Relaxed crystal structures

Sr3Ga2O6 (R3), relaxed in r2SCAN:
{"group": "R3", "cell": {"a": 11.508, "c": 14.052}, "sites": [["Sr", "3a", 0, 0, 0], ["Sr", "3a", 0, 0, 0.2364], ["Sr", "3a", 0, 0, 0.4886], ["Sr", "9b", 0.1432, 0.7963, 0.5599], ["Sr", "9b", 0.1605, 0.353, 0.0635], ["Ga", "9b", 0.021, 0.4991, 0.4673], ["Ga", "9b", 0.1633, 0.8065, 0.3376], ["O", "9b", 0.0212, 0.7264, 0.7316], ["O", "9b", 0.0825, 0.9056, 0.3615], ["O", "9b", 0.0989, 0.8742, 0.9145], ["O", "9b", 0.0998, 0.4065, 0.4181], ["O", "9b", 0.1779, 0.0408, 0.1174], ["O", "9b", 0.1959, 0.7536, 0.2241]]}
